Relaxed point defects in CaLu2O4 (Pnma)

Each is one defect in a periodic cell, named by the atoms that it adds and removes. Nearby atoms may have rearranged, and its site needn't be the most stable one. Unless it was free, the lattice is the bulk crystal's, which may come from another functional.

N in place of one O atom (Ca12Lu24NO47, charge +1, atomic moments summing to 1.5 μB), loosely relaxed in r2SCAN:
84
Lattice="9.6922 0 0 0 9.8563 0 0 0 11.5486" pbc="T T T"
O 1.282 2.467 0.226
O 1.275 5.75 0.228
O 1.282 9.031 0.223
O 4.093 2.461 0.936
O 4.089 5.747 0.934
O 4.091 9.037 0.936
Lu 5.62 0.82 1.306
Lu 8.945 2.471 1.255
Lu 5.615 4.107 1.3
Lu 8.951 5.747 1.278
Lu 5.611 7.39 1.301
Lu 8.944 9.025 1.254
Ca 2.403 0.82 1.691
Ca 2.386 4.104 1.712
Ca 2.382 7.391 1.712
O 6.926 2.461 2.114
O 6.922 5.75 2.112
O 6.926 9.035 2.113
O 9.645 0.819 2.438
O 9.602 4.098 2.481
O 9.61 7.397 2.473
O 4.77 0.819 3.319
O 4.77 4.101 3.307
O 4.77 7.397 3.309
O 2.073 2.462 3.651
O 2.074 5.745 3.669
O 2.072 9.03 3.651
Ca 7.228 4.109 4.043
Ca 7.225 7.386 4.044
Ca 7.192 0.816 4.068
Lu 0.748 0.816 4.37
Lu 4.093 2.468 4.495
Lu 0.778 4.108 4.472
Lu 4.107 5.749 4.495
Lu 0.774 7.381 4.468
Lu 4.091 9.028 4.497
O 8.935 5.745 4.837
O 8.958 2.42 4.873
O 8.949 9.066 4.861
O 6.112 2.453 5.536
O 6.13 5.748 5.531
O 6.112 9.043 5.539
O 3.562 4.11 6.018
O 3.561 7.387 6.02
O 3.485 0.819 6.052
N 0.829 0.828 6.725
O 0.746 4.121 6.701
O 0.746 7.376 6.694
Lu 5.581 4.11 7.045
Lu 5.58 7.387 7.047
Lu 5.585 0.821 7.056
Lu 8.878 2.539 7.084
Lu 8.923 5.751 7.061
Lu 8.876 8.958 7.073
Ca 2.511 2.549 7.538
Ca 2.456 5.745 7.495
Ca 2.503 8.942 7.542
O 7.644 0.818 7.837
O 7.609 4.116 7.883
O 7.609 7.382 7.885
O 4.945 2.465 8.261
O 4.93 5.748 8.253
O 4.946 9.033 8.263
O 0.09 2.453 9.043
O 0.118 9.049 9.021
O 0.065 5.749 9.071
O 2.777 0.823 9.441
O 2.772 4.11 9.44
O 2.774 7.387 9.44
Ca 7.289 2.465 9.837
Ca 7.306 5.75 9.839
Ca 7.283 9.035 9.835
Lu 0.75 0.821 10.278
Lu 4.079 2.463 10.266
Lu 0.739 4.109 10.269
Lu 4.084 5.748 10.256
Lu 0.739 7.391 10.266
Lu 4.076 9.036 10.267
O 5.606 0.82 10.625
O 5.604 4.103 10.626
O 5.602 7.395 10.626
O 8.413 0.819 11.296
O 8.412 4.099 11.303
O 8.414 7.4 11.296

N in place of one O atom (Ca12Lu24NO47, charge +3, atomic moments summing to 1.5 μB), loosely relaxed in r2SCAN:
84
Lattice="9.6922 0 0 0 9.8563 0 0 0 11.5486" pbc="T T T"
O 1.272 2.486 0.225
O 1.273 9.012 0.224
O 1.256 5.75 0.252
O 4.108 5.749 0.919
O 4.097 2.462 0.955
O 4.097 9.037 0.957
Lu 8.92 2.487 1.23
Lu 8.919 9.014 1.229
Lu 5.609 0.822 1.34
Lu 5.629 4.115 1.278
Lu 8.953 5.75 1.307
Lu 5.628 7.384 1.28
Ca 2.402 0.821 1.649
Ca 2.391 4.11 1.692
Ca 2.386 7.389 1.693
O 6.913 2.46 2.127
O 6.92 5.75 2.118
O 6.913 9.04 2.127
O 9.639 0.822 2.333
O 9.523 4.084 2.526
O 9.53 7.417 2.521
O 4.774 4.127 3.282
O 4.777 7.373 3.285
O 4.746 0.822 3.371
O 2.07 2.468 3.629
O 2.07 9.035 3.631
O 2.07 5.751 3.659
Ca 7.28 4.125 4.008
Ca 7.275 7.37 4.011
Ca 7.13 0.82 4.111
Lu 0.675 0.824 4.215
Lu 4.103 2.561 4.405
Lu 4.103 8.94 4.406
Lu 0.791 4.114 4.476
Lu 4.101 5.75 4.499
Lu 0.79 7.388 4.476
O 8.977 2.391 4.933
O 8.94 5.751 4.851
O 8.979 9.113 4.935
O 6.12 5.75 5.533
O 6.03 2.388 5.564
O 6.031 9.108 5.565
O 3.54 4.097 5.992
O 3.54 7.403 5.994
O 2.748 0.814 6.098
N 1.505 0.819 6.468
O 0.749 4.133 6.707
O 0.751 7.367 6.706
Lu 5.559 4.104 7.03
Lu 5.56 7.394 7.033
Lu 8.886 2.581 7.114
Lu 8.909 5.752 7.054
Lu 8.886 8.917 7.115
Lu 5.755 0.821 7.157
Ca 2.457 5.75 7.472
Ca 2.479 2.721 7.745
Ca 2.479 8.777 7.747
O 7.726 0.821 7.911
O 7.604 4.081 7.866
O 7.604 7.417 7.868
O 4.84 2.437 8.201
O 4.887 5.748 8.213
O 4.844 9.061 8.206
O 0.308 2.442 8.934
O 0.309 9.056 8.934
O 0.031 5.749 9.08
O 2.812 0.821 9.525
O 2.783 4.139 9.498
O 2.784 7.359 9.5
Ca 7.332 5.75 9.845
Ca 7.286 2.469 9.9
Ca 7.283 9.03 9.901
Lu 4.113 5.748 10.25
Lu 0.777 0.821 10.285
Lu 4.102 2.456 10.299
Lu 0.737 4.12 10.29
Lu 0.737 7.379 10.289
Lu 4.1 9.043 10.302
O 5.627 0.821 10.633
O 5.628 4.086 10.605
O 5.627 7.413 10.606
O 8.421 0.822 11.244
O 8.405 4.095 11.289
O 8.405 7.403 11.289

N in place of one O atom (Ca12Lu24NO47, atomic moments summing to 0.7 μB), loosely relaxed in r2SCAN:
84
Lattice="9.6922 0 0 0 9.8563 0 0 0 11.5486" pbc="T T T"
O 1.278 2.463 0.235
O 1.28 5.748 0.226
O 1.278 9.032 0.234
O 4.093 2.462 0.924
O 4.09 5.747 0.925
O 4.093 9.033 0.925
Lu 5.62 0.82 1.286
Lu 8.95 2.462 1.269
Lu 5.617 4.106 1.288
Lu 8.952 5.747 1.269
Lu 5.617 7.389 1.288
Lu 8.95 9.031 1.268
Ca 2.387 0.818 1.717
Ca 2.385 4.104 1.711
Ca 2.383 7.389 1.711
O 6.921 2.462 2.101
O 6.923 5.747 2.099
O 6.922 9.033 2.101
O 9.622 0.818 2.478
O 9.623 4.105 2.465
O 9.628 7.389 2.461
O 4.776 0.819 3.294
O 4.771 4.104 3.292
O 4.771 7.392 3.292
O 2.074 2.456 3.662
O 2.079 5.746 3.657
O 2.074 9.038 3.663
Ca 7.212 0.816 4.042
Ca 7.232 4.105 4.042
Ca 7.229 7.385 4.043
Lu 0.739 0.819 4.457
Lu 4.104 2.461 4.493
Lu 0.778 4.106 4.47
Lu 4.108 5.747 4.489
Lu 0.776 7.386 4.468
Lu 4.103 9.034 4.494
O 8.936 2.467 4.831
O 8.934 5.747 4.83
O 8.934 9.027 4.828
O 6.134 2.465 5.526
O 6.13 5.747 5.524
O 6.134 9.028 5.527
O 3.581 0.82 6.006
O 3.562 4.108 6.002
O 3.562 7.387 6.003
O 0.745 4.122 6.694
O 0.745 7.37 6.692
N 0.799 0.818 6.759
Lu 5.593 0.819 7.043
Lu 8.896 2.491 7.049
Lu 5.585 4.107 7.043
Lu 5.584 7.387 7.043
Lu 8.895 9.001 7.047
Lu 8.915 5.746 7.061
Ca 2.491 2.483 7.497
Ca 2.457 5.744 7.485
Ca 2.485 9.007 7.496
O 7.622 0.818 7.869
O 7.601 4.121 7.889
O 7.601 7.372 7.888
O 4.937 2.461 8.248
O 4.897 5.746 8.233
O 4.939 9.032 8.25
O 0.06 2.456 9.059
O 0.069 5.747 9.07
O 0.069 9.04 9.052
O 2.768 4.103 9.443
O 2.768 7.391 9.443
O 2.779 0.82 9.46
Ca 7.306 2.461 9.812
Ca 7.308 5.746 9.826
Ca 7.304 9.033 9.81
Lu 4.079 2.462 10.25
Lu 4.073 5.747 10.247
Lu 4.077 9.032 10.25
Lu 0.741 0.819 10.267
Lu 0.737 4.103 10.264
Lu 0.736 7.393 10.261
O 5.606 0.818 10.614
O 5.601 4.109 10.613
O 5.601 7.385 10.614
O 8.412 0.818 11.309
O 8.411 4.099 11.305
O 8.411 7.395 11.302

N in place of one O atom (Ca12Lu24NO47, charge +2, atomic moments summing to 0.8 μB), loosely relaxed in r2SCAN:
84
Lattice="9.6922 0 0 0 9.8563 0 0 0 11.5486" pbc="T T T"
O 1.284 2.488 0.275
O 1.277 5.754 0.29
O 1.283 9.015 0.272
O 4.13 2.465 0.902
O 4.14 5.752 0.883
O 4.128 9.039 0.902
Lu 5.627 0.825 1.303
Lu 8.949 2.476 1.275
Lu 5.655 4.111 1.255
Lu 8.958 5.75 1.312
Lu 5.652 7.392 1.256
Lu 8.948 9.024 1.274
Ca 2.433 0.824 1.683
Ca 2.443 4.108 1.702
Ca 2.438 7.393 1.701
O 6.916 2.457 2.133
O 6.915 5.751 2.125
O 6.915 9.045 2.131
O 9.604 0.821 2.433
O 9.487 4.098 2.562
O 9.492 7.401 2.557
O 4.715 4.104 3.239
O 4.717 7.396 3.239
O 4.679 0.822 3.311
O 2.062 2.477 3.596
O 2.07 5.745 3.641
O 2.062 9.015 3.596
Ca 7.302 4.118 4.006
Ca 7.301 7.379 4.004
Ca 7.185 0.818 4.067
Lu 0.731 0.812 4.329
Lu 4.08 2.54 4.421
Lu 4.08 8.959 4.418
Lu 0.797 4.108 4.481
Lu 4.11 5.75 4.475
Lu 0.796 7.38 4.477
O 8.976 2.407 4.921
O 8.955 5.747 4.872
O 8.963 9.077 4.91
O 6.031 2.388 5.517
O 6.127 5.751 5.493
O 6.031 9.111 5.517
O 3.56 4.117 5.972
O 3.557 7.387 5.972
O 2.565 0.835 6.125
N 1.24 0.848 6.645
O 0.79 4.153 6.723
O 0.786 7.35 6.717
Lu 5.592 4.104 7.007
Lu 5.588 7.398 7.007
Lu 5.78 0.823 7.112
Lu 8.995 2.545 7.111
Lu 8.937 5.747 7.076
Lu 8.982 8.95 7.1
Ca 2.487 5.751 7.47
Ca 2.49 2.665 7.643
Ca 2.479 8.838 7.647
O 7.635 4.067 7.828
O 7.632 7.431 7.831
O 7.745 0.82 7.867
O 4.841 9.07 8.148
O 4.853 2.434 8.153
O 4.916 5.75 8.188
O 0.211 9.047 9.041
O 0.181 2.462 9.068
O 0.034 5.752 9.121
O 2.816 0.827 9.528
O 2.799 4.129 9.479
O 2.798 7.374 9.476
Ca 7.358 5.753 9.844
Ca 7.384 2.474 9.881
Ca 7.379 9.031 9.878
Lu 4.14 2.459 10.244
Lu 4.136 5.753 10.219
Lu 4.136 9.047 10.243
Lu 0.8 0.823 10.324
Lu 0.772 4.123 10.321
Lu 0.77 7.383 10.317
O 5.669 0.821 10.59
O 5.661 4.097 10.574
O 5.659 7.411 10.572
O 8.438 0.82 11.296
O 8.42 4.104 11.324
O 8.42 7.402 11.318

Mg in place of one Lu atom (Ca12Lu23MgO48, charge -1), relaxed in r2SCAN:
84
Lattice="9.6922 0 0 0 9.8563 0 0 0 11.5486" pbc="T T T"
O 1.284 5.748 0.245
O 1.294 9.009 0.247
O 1.296 2.491 0.252
O 4.097 2.459 0.936
O 4.094 5.748 0.934
O 4.095 9.036 0.937
Lu 8.973 2.446 1.222
Lu 8.972 9.05 1.223
Lu 5.615 0.82 1.306
Lu 5.62 4.102 1.292
Lu 8.96 5.749 1.259
Lu 5.621 7.394 1.292
Ca 2.325 0.82 1.601
Ca 2.368 4.101 1.704
Ca 2.365 7.397 1.703
O 6.933 2.463 2.089
O 6.923 5.748 2.095
O 6.933 9.033 2.089
O 9.624 0.82 2.458
O 9.595 4.101 2.471
O 9.603 7.396 2.467
O 4.823 0.82 3.332
O 4.787 4.104 3.308
O 4.788 7.393 3.308
O 2.072 2.474 3.672
O 2.069 5.747 3.673
O 2.073 9.023 3.671
Ca 7.233 4.098 4.045
Ca 7.231 7.396 4.047
Ca 7.236 0.818 4.054
Lu 0.778 0.819 4.461
Lu 4.098 2.461 4.501
Lu 0.757 4.102 4.473
Lu 4.104 5.748 4.5
Lu 0.758 7.394 4.473
Lu 4.098 9.035 4.5
O 8.93 5.749 4.849
O 8.934 9.036 4.85
O 8.935 2.458 4.851
O 6.123 2.466 5.538
O 6.128 5.748 5.538
O 6.123 9.029 5.539
O 3.558 0.819 6.016
O 3.569 4.11 6.017
O 3.568 7.387 6.018
O 0.764 0.818 6.678
O 0.757 4.108 6.704
O 0.756 7.386 6.703
Lu 5.58 0.82 7.05
Lu 8.944 2.452 7.101
Lu 5.585 4.099 7.056
Lu 8.928 5.747 7.082
Lu 5.585 7.397 7.057
Lu 8.945 9.042 7.101
Ca 2.431 2.438 7.545
Ca 2.466 5.747 7.497
Ca 2.43 9.058 7.543
O 7.607 0.819 7.877
O 7.622 4.098 7.887
O 7.622 7.396 7.887
O 4.893 2.455 8.246
O 4.894 9.04 8.248
O 4.929 5.747 8.251
O 0.118 2.398 9.079
O 0.084 5.747 9.081
O 0.116 9.096 9.078
O 2.774 4.113 9.429
O 2.774 7.384 9.43
O 2.714 0.82 9.505
Ca 7.343 2.433 9.842
Ca 7.313 5.747 9.829
Ca 7.34 9.061 9.841
Mg 0.721 0.817 10.202
Lu 4.044 2.449 10.257
Lu 0.745 4.052 10.257
Lu 4.075 5.748 10.256
Lu 0.744 7.443 10.256
Lu 4.042 9.048 10.258
O 5.593 0.819 10.621
O 5.595 4.106 10.62
O 5.594 7.391 10.621
O 8.439 0.82 11.277
O 8.407 4.104 11.289
O 8.406 7.391 11.289

Mg in place of one Lu atom (Ca12Lu23MgO48, charge +1), loosely relaxed in r2SCAN:
84
Lattice="9.6922 0 0 0 9.8563 0 0 0 11.5486" pbc="T T T"
O 1.279 2.485 0.235
O 1.267 5.741 0.232
O 1.278 9.038 0.197
O 4.079 2.472 0.947
O 4.077 5.74 0.947
O 4.07 9.044 0.961
Lu 5.595 0.822 1.341
Lu 8.945 2.443 1.271
Lu 5.605 4.103 1.294
Lu 8.955 5.725 1.284
Lu 5.587 7.395 1.327
Lu 8.943 9.023 1.251
Ca 2.366 0.837 1.737
Ca 2.428 4.09 1.711
Ca 2.352 7.406 1.709
O 6.912 2.46 2.08
O 6.912 5.761 2.095
O 6.921 9.026 2.104
O 9.651 7.377 2.427
O 9.587 0.812 2.461
O 9.426 4.044 2.621
O 4.8 4.107 3.339
O 4.763 7.406 3.34
O 4.814 0.814 3.365
O 2.096 2.429 3.612
O 2.072 9.024 3.646
O 2.064 5.686 3.677
Ca 7.16 4.222 3.985
Ca 7.28 0.73 4.063
Ca 7.216 7.404 4.062
Mg 0.794 0.635 4.172
Lu 4.076 2.45 4.503
Lu 0.851 4.06 4.483
Lu 4.091 5.758 4.514
Lu 0.752 7.399 4.456
Lu 4.063 9.045 4.536
O 8.93 5.714 4.842
O 8.92 8.96 4.806
O 9.297 1.947 5.176
O 6.12 5.767 5.541
O 6.3 2.501 5.567
O 6.141 9.05 5.567
O 3.545 4.091 6.027
O 3.557 0.834 6.094
O 3.569 7.388 6.052
O 0.532 1.181 6.176
O 0.691 4.125 6.681
O 0.748 7.425 6.67
Lu 8.931 5.803 7.046
Lu 8.871 9.049 7.001
Lu 5.59 0.831 7.074
Lu 5.577 4.128 7.057
Lu 5.592 7.401 7.062
Lu 8.776 2.595 7.228
Ca 2.451 2.519 7.491
Ca 2.441 5.744 7.515
Ca 2.524 8.941 7.577
O 7.634 0.834 7.945
O 7.644 7.463 7.878
O 7.58 4.215 7.969
O 4.944 2.485 8.267
O 4.923 5.763 8.259
O 4.959 9.04 8.295
O 0.321 9.11 8.865
O 0.179 2.457 9.007
O 0.127 5.759 9.035
O 2.794 0.834 9.439
O 2.774 4.12 9.43
O 2.785 7.394 9.443
Ca 7.308 5.759 9.842
Ca 7.228 9.048 9.825
Ca 7.228 2.456 9.935
Lu 0.732 7.421 10.224
Lu 0.765 0.825 10.269
Lu 4.052 2.473 10.259
Lu 0.748 4.124 10.274
Lu 4.082 5.759 10.263
Lu 4.059 9.046 10.299
O 5.595 4.108 10.638
O 5.585 0.831 10.656
O 5.588 7.407 10.651
O 8.425 0.808 11.262
O 8.421 4.102 11.3
O 8.429 7.397 11.262

One interstitial O atom (Ca12Lu24O49), relaxed in r2SCAN with the lattice free:
85
Lattice="9.7181 0.0264 0.0028 9.7447 9.9119 0.0409 19.4395 0.0975 11.5789" pbc="T T T"
O 11.01 5.806 0.225
O 11.014 2.501 0.257
O 10.965 9.035 0.283
O 17.495 7.865 0.362
O 4.12 2.478 0.899
O 13.84 5.81 0.921
O 13.873 9.097 0.918
Lu 5.66 0.831 1.3
Lu 8.981 2.555 1.274
Lu 15.339 4.15 1.303
Lu 8.949 5.824 1.256
Lu 15.396 7.454 1.281
Lu 18.79 9.242 1.488
Ca 12.114 4.174 1.721
Ca 12.135 7.45 1.729
Ca 12.192 0.903 1.751
O 6.94 2.499 2.105
O 16.658 5.762 2.129
O 16.693 9.199 2.296
O 9.626 4.214 2.464
O 19.416 7.458 2.473
O 9.656 0.98 2.555
O 14.373 0.896 3.231
O 14.466 4.173 3.287
O 14.52 7.467 3.299
O 11.801 2.556 3.689
O 21.531 5.851 3.699
O 21.535 9.15 3.701
Ca 16.98 4.206 4.047
Ca 17.018 0.914 4.072
Ca 16.968 7.506 4.089
Lu 10.538 0.9 4.52
Lu 13.835 2.533 4.492
Lu 20.202 4.212 4.478
Lu 13.85 5.826 4.495
Lu 20.23 7.501 4.494
Lu 23.591 9.142 4.497
O 18.703 2.565 4.883
O 18.707 5.865 4.876
O 18.735 9.161 4.881
O 15.855 2.525 5.506
O 15.86 5.82 5.526
O 25.591 9.155 5.544
O 13.304 0.876 6.001
O 23.045 4.207 6.036
O 23.056 7.498 6.037
O 20.221 0.899 6.735
O 20.23 4.183 6.7
O 20.242 7.511 6.719
Lu 15.345 0.881 7.033
Lu 25.055 4.186 7.029
Lu 18.707 2.549 7.097
Lu 18.726 5.848 7.087
Lu 25.066 7.491 7.064
Lu 28.443 9.163 7.119
Ca 21.941 2.553 7.511
Ca 21.916 5.832 7.508
Ca 21.984 9.146 7.498
O 27.117 7.501 7.836
O 17.376 0.897 7.856
O 17.388 4.194 7.858
O 24.384 2.546 8.237
O 24.468 5.823 8.288
O 24.429 9.149 8.262
O 29.419 5.875 9.025
O 19.525 2.541 9.113
O 29.225 9.174 9.163
O 32 7.541 9.433
O 22.231 0.897 9.485
O 22.242 4.184 9.47
Ca 26.597 5.7 9.689
Ca 26.816 2.5 9.877
Ca 26.817 9.109 9.875
Lu 30.032 7.519 10.246
Lu 20.195 0.902 10.321
Lu 23.557 2.551 10.26
Lu 29.912 4.228 10.291
Lu 23.524 5.846 10.284
Lu 33.325 9.18 10.276
O 25.098 0.9 10.634
O 25.051 4.187 10.645
O 25.01 7.454 10.607
O 27.872 7.137 10.894
O 27.893 4.208 11.308
O 27.92 0.967 11.384

One interstitial Li atom (Ca12LiLu24O48), relaxed in r2SCAN with the lattice free:
85
Lattice="9.6363 0 0.0083 9.6363 9.8881 0.0083 19.2826 0 11.6084" pbc="T T T"
O 10.991 5.76 0.147
O 10.991 9.068 0.147
O 10.908 2.47 0.183
O 4.055 2.47 0.965
O 13.676 5.755 1.061
O 13.676 9.073 1.061
Lu 8.912 5.762 1.226
Lu 18.548 9.066 1.234
Lu 5.593 0.835 1.337
Lu 8.907 2.47 1.252
Lu 15.23 4.104 1.346
Lu 15.205 7.414 1.326
Ca 11.985 0.849 1.751
Ca 11.985 4.091 1.751
Ca 11.975 7.414 1.761
O 6.903 2.47 2.105
O 16.546 5.777 2.082
O 16.546 9.051 2.082
O 9.614 0.815 2.421
O 9.614 4.125 2.421
O 19.226 7.414 2.437
O 14.446 0.843 3.376
O 14.446 4.096 3.376
O 14.455 7.414 3.365
O 11.72 2.47 3.708
O 21.349 5.766 3.704
O 21.349 9.062 3.704
Ca 16.895 7.414 3.97
Ca 16.813 0.829 4.096
Ca 16.813 4.111 4.096
Lu 10.392 0.822 4.477
Lu 20.028 4.118 4.485
Lu 13.724 5.757 4.512
Lu 20.048 7.414 4.502
Lu 23.36 9.071 4.52
Lu 13.73 2.47 4.576
O 18.506 2.47 4.827
O 18.529 5.772 4.841
O 18.529 9.056 4.841
O 15.763 5.734 5.563
O 25.399 9.093 5.571
O 15.746 2.47 5.651
O 22.868 7.414 6.037
O 13.2 0.812 6.076
O 22.837 4.127 6.084
O 19.999 0.841 6.692
O 19.999 4.099 6.692
O 20.04 7.414 6.699
Lu 24.951 7.414 6.881
Lu 15.173 0.811 7.143
Lu 18.45 2.47 7.059
Lu 18.518 5.761 7.082
Lu 28.154 9.067 7.09
Lu 24.81 4.128 7.151
Ca 21.718 5.758 7.546
Ca 21.718 9.07 7.546
Ca 21.639 2.47 7.555
O 17.209 0.798 7.942
O 26.864 7.414 7.916
O 26.846 4.141 7.95
O 24.21 5.842 8.343
O 24.21 8.986 8.343
O 24.276 2.47 8.396
O 19.362 2.47 9.046
O 29.086 5.765 9.044
O 29.086 9.062 9.044
Li 23.903 7.414 9.06
O 22.017 0.853 9.451
O 22.017 4.087 9.451
O 31.725 7.414 9.503
Ca 26.494 2.47 9.846
Ca 26.433 5.757 9.847
Ca 26.433 9.071 9.847
Lu 19.981 0.835 10.271
Lu 23.296 2.47 10.341
Lu 29.618 4.104 10.279
Lu 29.643 7.414 10.266
Lu 23.137 5.649 10.521
Lu 32.773 9.179 10.529
O 24.776 0.781 10.732
O 24.776 4.159 10.732
O 34.332 7.414 10.718
O 27.635 0.816 11.334
O 27.635 4.124 11.334
O 27.649 7.414 11.311

One interstitial F atom (Ca12FLu24O48), relaxed in r2SCAN with the lattice free:
85
Lattice="9.7035 0 0.0059 9.7035 9.8753 0.0059 19.4139 0 11.587" pbc="T T T"
O 11.008 2.479 0.242
O 11.008 5.743 0.242
O 10.916 9.048 0.264
F 16.459 9.048 0.273
O 4.102 2.467 0.925
O 13.805 5.754 0.931
O 13.771 9.048 0.915
Lu 5.627 0.797 1.299
Lu 8.975 2.464 1.28
Lu 15.314 4.111 1.292
Lu 8.975 5.757 1.28
Lu 15.331 7.425 1.305
Lu 18.522 9.048 1.287
Ca 12.088 0.804 1.73
Ca 12.092 4.111 1.724
Ca 12.088 7.417 1.73
O 6.927 2.461 2.073
O 16.63 5.761 2.079
O 9.607 0.799 2.467
O 9.633 4.111 2.482
O 19.31 7.423 2.473
O 16.654 9.048 2.565
O 14.389 0.834 3.271
O 14.478 4.111 3.309
O 14.389 7.388 3.271
O 11.765 2.467 3.692
O 21.468 5.755 3.697
O 21.476 9.048 3.708
Ca 16.951 0.801 4.108
Ca 16.93 4.111 4.061
Ca 16.951 7.421 4.108
Lu 10.46 0.816 4.475
Lu 13.797 2.465 4.504
Lu 20.169 4.111 4.496
Lu 13.797 5.757 4.504
Lu 20.164 7.405 4.481
Lu 23.527 9.048 4.497
O 18.652 2.469 4.873
O 18.652 5.753 4.873
O 18.678 9.048 4.902
O 15.81 2.47 5.542
O 15.81 5.752 5.542
O 25.508 9.048 5.584
O 13.291 0.812 6.026
O 22.972 4.111 6.018
O 22.994 7.409 6.032
O 20.178 0.819 6.715
O 20.166 4.111 6.715
O 20.178 7.402 6.715
Lu 15.295 0.829 7.069
Lu 18.658 2.467 7.101
Lu 24.995 4.111 7.067
Lu 18.658 5.755 7.101
Lu 24.999 7.393 7.075
Lu 28.38 9.048 7.097
Ca 21.876 2.469 7.525
Ca 21.876 5.753 7.525
Ca 21.891 9.048 7.519
O 17.342 0.823 7.869
O 17.333 4.111 7.884
O 27.046 7.398 7.875
O 24.281 2.479 8.235
O 24.281 5.743 8.235
O 24.389 9.048 8.281
O 19.541 2.463 9.08
O 29.244 5.758 9.086
O 29.19 9.048 9.118
O 22.167 4.111 9.449
O 22.199 0.791 9.482
O 31.902 7.431 9.488
Ca 26.758 9.048 9.766
Ca 26.728 2.469 9.889
Ca 26.728 5.753 9.889
Lu 20.17 0.816 10.315
Lu 23.478 2.472 10.284
Lu 29.864 4.111 10.299
Lu 23.478 5.75 10.284
Lu 29.874 7.405 10.321
Lu 33.254 9.048 10.278
O 24.969 0.939 10.588
O 25.011 4.111 10.643
O 24.969 7.282 10.588
O 27.914 0.934 11.312
O 27.855 4.111 11.339
O 27.914 7.287 11.312

One interstitial B atom (BCa12Lu24O48, net moment 1 μB), relaxed in r2SCAN with the lattice free:
85
Lattice="9.7018 0 -0.0668 9.7018 9.8701 -0.0668 19.3244 0 11.5102" pbc="T T T"
O 10.969 2.465 0.191
O 10.887 5.791 0.164
O 10.887 9.01 0.164
O 13.794 5.803 0.807
O 13.794 8.997 0.808
O 4.063 2.465 0.911
Lu 18.468 9.061 1.145
Lu 8.929 2.465 1.202
Lu 8.766 5.74 1.212
Lu 5.562 0.811 1.334
Lu 15.264 4.119 1.267
Lu 15.249 7.4 1.417
Ca 11.942 7.4 1.578
Ca 12.048 0.81 1.678
Ca 12.048 4.12 1.678
O 6.881 2.465 2.05
O 16.552 5.633 2.3
O 19.246 7.4 2.255
O 16.552 9.168 2.3
O 9.549 0.802 2.385
O 9.549 4.129 2.385
O 14.272 0.827 3.218
O 14.272 4.103 3.218
O 14.455 7.4 3.386
O 11.685 2.465 3.631
O 21.409 5.763 3.567
O 21.409 9.038 3.567
Ca 16.876 0.817 4.014
Ca 16.876 4.114 4.014
Ca 16.852 7.4 4.062
Lu 20.085 4.11 4.336
Lu 20.079 7.4 4.299
Lu 10.383 0.821 4.403
Lu 23.431 9.056 4.429
Lu 13.714 2.465 4.461
Lu 13.729 5.744 4.496
O 18.595 5.756 4.745
O 18.595 9.045 4.745
O 18.581 2.465 4.756
O 25.46 9.071 5.448
O 15.737 2.465 5.471
O 15.758 5.73 5.515
O 13.239 0.819 6.034
O 22.941 4.112 5.967
O 22.952 7.4 5.99
O 20.142 7.4 6.533
O 20.14 0.832 6.553
O 20.14 4.098 6.554
Lu 24.962 4.096 6.936
Lu 18.644 5.759 6.948
Lu 28.346 9.042 6.881
Lu 15.26 0.835 7.003
Lu 18.648 2.465 6.999
Lu 24.974 7.4 6.952
Ca 21.82 2.465 7.427
Ca 21.784 5.748 7.421
Ca 21.784 9.053 7.421
O 27.057 7.4 7.625
O 17.33 0.834 7.79
O 17.33 4.097 7.79
O 24.351 2.465 8.199
O 24.469 5.744 8.233
O 24.469 9.057 8.233
O 29.35 5.73 8.818
O 29.35 9.071 8.818
O 19.582 2.465 8.963
O 31.947 7.4 9.339
O 22.185 0.79 9.431
O 22.185 4.141 9.431
Ca 26.65 5.599 9.529
Ca 26.65 9.201 9.529
Ca 26.639 2.465 9.742
Lu 29.871 7.4 10.07
Lu 33.205 9.081 10.109
Lu 20.112 0.811 10.233
Lu 23.454 2.465 10.211
Lu 29.814 4.12 10.166
Lu 23.503 5.72 10.176
O 25.266 7.4 10.512
O 24.961 0.848 10.597
O 24.961 4.083 10.597
O 27.747 7.4 10.641
O 27.782 0.84 11.125
O 27.782 4.091 11.125
B 26.525 7.4 11.369
